Relaxed surfaces of InAsZn2Se2 (Imm2)

Miller indices refer to the conventional cell with roughly a = 4.1 Å, b = 12.3 Å, c = 5.8 Å. A slab's termination, or an adsorbate's site, needn't be the most stable one. Unless it was free, the lattice is the bulk crystal's, which may come from another functional.

A (010) slab (3 As, 3 In, 6 Se and 6 Zn atoms), relaxed in r2SCAN+rVV10:
18
Lattice="4.1302 0 0 0 5.7418 0 0 0 30.9723" pbc="T T F"
Se 0 4.26 7.038
Zn 2.065 3.149 7.691
In 0 5.701 9.234
As 2.065 1.466 9.352
Zn 2.065 2.761 11.387
Se 0 4.17 11.437
Se 2.065 1.28 13.347
Zn 0 5.622 13.435
In 2.065 2.84 15.486
As 0 4.361 15.486
Zn 0 5.622 17.537
Se 2.065 1.28 17.625
Se 0 4.17 19.535
Zn 2.065 2.761 19.585
As 2.065 1.466 21.62
In 0 5.701 21.738
Zn 2.065 3.149 23.281
Se 0 4.26 23.935

A (132) slab (5 As, 5 In, 10 Se and 10 Zn atoms), relaxed in r2SCAN+rVV10 with the first 6 atoms held:
30
Lattice="7.1096 0 0 -0.0808 10.0597 0 0 0 22.7117" pbc="T T F"
Zn 5.944 3.473 11.327
Se 1.147 4.334 11.26
Zn 1.205 6.826 11.343
In 3.583 0.074 11.391
Se 6.075 0.982 11.352
As 3.488 7.57 11.452
As 6.133 0.615 6.923
Se 3.503 7.662 7.141
Se 1.312 4.298 7.179
In 6.167 3.038 7.669
Zn 3.915 10.015 7.721
Zn 1.482 6.585 7.825
Zn 7.061 0.178 9.123
Se 2.346 0.971 9.217
Zn 2.392 3.46 9.226
In 4.681 6.75 9.298
As 4.678 4.182 9.402
Se 0.031 7.727 9.361
Se 7.024 7.732 13.293
Se 4.862 4.356 13.401
Zn 4.703 6.853 13.419
Zn 0.03 0.183 13.469
As 2.326 0.909 13.483
In 2.349 3.48 13.531
Zn 3.86 10.015 14.918
Zn 6.324 3.238 14.989
In 1.468 6.574 15.023
Se 6.034 0.904 15.515
Se 3.746 7.67 15.554
As 1.266 4.176 15.828

A (100) slab (5 As, 5 In, 10 Se and 10 Zn atoms), relaxed in r2SCAN+rVV10:
30
Lattice="5.7418 0 0 0 12.3353 0 0 0 22.6005" pbc="T T F"
As 4.241 6.168 6.769
Se 4.223 2.173 7.095
Se 4.223 10.163 7.095
Zn 5.396 4.278 7.631
Zn 5.396 8.057 7.631
In 5.443 0 7.679
In 3.062 6.168 9.075
As 1.712 0 9.222
Zn 2.928 2.095 9.195
Zn 2.928 10.24 9.195
Se 1.435 4.042 9.272
Se 1.435 8.293 9.272
In 0.153 0 11.3
Se 4.31 2.143 11.3
Zn 0.029 4.184 11.3
As 4.413 6.168 11.3
Zn 0.029 8.151 11.3
Se 4.31 10.192 11.3
Se 1.435 4.042 13.328
Se 1.435 8.293 13.328
As 1.712 0 13.379
Zn 2.928 2.095 13.405
Zn 2.928 10.24 13.405
In 3.062 6.168 13.525
In 5.443 0 14.922
Zn 5.396 4.278 14.97
Zn 5.396 8.057 14.97
Se 4.223 2.173 15.505
Se 4.223 10.163 15.505
As 4.241 6.168 15.831
